Relaxed surfaces of AlIn7As8 (C2)

Miller indices refer to the conventional cell with roughly a = 13.5 Å, b = 6.0 Å, c = 12.1 Å, beta = 116.6°. A slab's termination, or an adsorbate's site, needn't be the most stable one. Unless it was free, the lattice is the bulk crystal's, which may come from another functional.

A (210) slab (5 Al, 40 As and 35 In atoms), relaxed in r2SCAN+rVV10 with the first 16 atoms held:
80
Lattice="12.0554 0 0 -6.02 17.0407 0 0 0 23.0833" pbc="T T F"
As 4.631 12.777 11.43
In 2.982 2.106 11.547
In 9.078 2.152 11.512
As 4.523 4.233 11.517
As 10.476 4.384 11.548
In 3.018 6.385 11.524
Al 9.045 6.394 11.533
As -1.605 8.421 11.525
As 4.551 8.519 11.522
In 3.053 10.668 11.506
As -1.526 12.774 11.527
In -3.061 14.911 11.527
In 3.077 14.909 11.53
As -1.497 17.029 11.502
In -3.043 10.633 11.551
As 10.625 0.019 11.653
As -1.428 4.105 7.032
As 4.774 4.268 6.985
As -1.378 8.494 6.969
As 4.763 8.526 6.977
As -1.325 12.765 6.961
As -1.345 17.012 6.97
As 10.658 0.152 7.068
As 4.848 12.809 7.17
In 3.444 2.144 7.7
In 9.438 6.324 7.722
In 3.456 6.395 7.696
In -2.652 10.651 7.713
In -2.65 14.877 7.707
Al 9.454 2.126 7.802
In 3.484 10.66 7.754
In 3.489 14.959 7.752
In 5.99 0 9.276
As 7.578 2.12 9.33
In -0.094 4.244 9.327
In 6.035 4.274 9.324
In -0.104 8.491 9.306
In 6.026 8.538 9.314
In -0.065 12.775 9.299
Al 6.005 12.789 9.344
As 1.471 2.127 9.399
As 1.467 6.374 9.375
As 1.457 10.626 9.392
As 7.437 10.767 9.43
As -4.635 14.816 9.398
As 1.492 14.903 9.413
In 5.971 17.034 9.359
As 7.579 6.409 9.547
As 7.581 6.381 13.526
As 7.508 2.117 13.64
As 1.5 10.64 13.637
As -4.635 15.038 13.646
Al 12.012 0.019 13.729
As 1.377 2.045 13.653
In 5.996 4.266 13.731
As 1.465 6.392 13.666
In -0.085 8.535 13.721
In 6.029 8.506 13.74
As 7.554 10.671 13.749
In 6 12.813 13.725
As 1.496 14.877 13.66
In -0.045 17.013 13.738
In -0.078 4.262 13.76
In -0.065 12.751 13.755
In 3.386 2.08 15.327
In 9.499 2.162 15.318
In 9.457 6.461 15.337
Al -2.612 10.666 15.257
In -2.655 14.878 15.336
In 3.494 14.923 15.322
In 3.438 6.375 15.361
In 3.459 10.626 15.355
As 10.874 0.025 15.912
As -1.418 8.693 16.015
As -1.456 12.658 16.012
As 4.706 4.215 16.054
As -1.325 4.318 16.113
As 4.766 8.491 16.079
As 4.747 12.772 16.068
As -1.321 16.993 16.068

A (11-2) slab (3 Al, 24 As and 21 In atoms), relaxed in r2SCAN+rVV10 with the first 16 atoms held:
48
Lattice="7.3772 0 0 2.4637 13.9189 0 0 0 25.1582" pbc="T T F"
In 7.355 10.412 11.432
As 2.456 11.3 11.449
In 0.001 0.008 11.466
As 2.477 0.883 11.451
In 2.482 3.515 11.51
As 4.934 4.494 11.493
Al 4.916 6.96 11.475
As 7.245 7.775 11.489
As 3.731 7.778 13.478
In 3.678 0.044 13.623
As 6.155 0.895 13.616
In 6.136 3.519 13.629
In 1.237 6.926 13.58
In 3.701 10.41 13.576
As 6.152 11.337 13.583
As 1.279 4.297 13.727
As 2.584 0.747 6.891
As 5.09 4.28 6.907
As 7.555 7.899 7.003
As 2.451 11.129 6.987
In 2.796 3.248 7.627
In 2.76 13.65 7.637
In 5.29 6.766 7.681
Al 7.717 10.204 7.744
In 3.644 0.019 9.217
In 3.649 10.418 9.245
As 6.15 11.291 9.239
As 6.106 0.928 9.341
In 6.093 3.566 9.266
In 8.569 7.024 9.295
As 1.215 4.389 9.36
As 3.714 7.796 9.495
As 2.434 1.03 15.735
As 4.758 4.326 15.738
As 7.348 7.853 15.711
As 2.444 11.339 15.707
In 7.355 0.059 15.841
Al 2.419 3.505 15.802
In 4.858 6.969 15.764
In 7.325 10.492 15.819
In 6.467 3.224 17.37
In 1.596 6.696 17.371
In 4.024 10.21 17.43
In 6.469 13.741 17.429
As 1.444 4.169 17.962
As 3.867 7.71 18.118
As 6.298 11.244 18.149
As 6.308 0.762 18.18
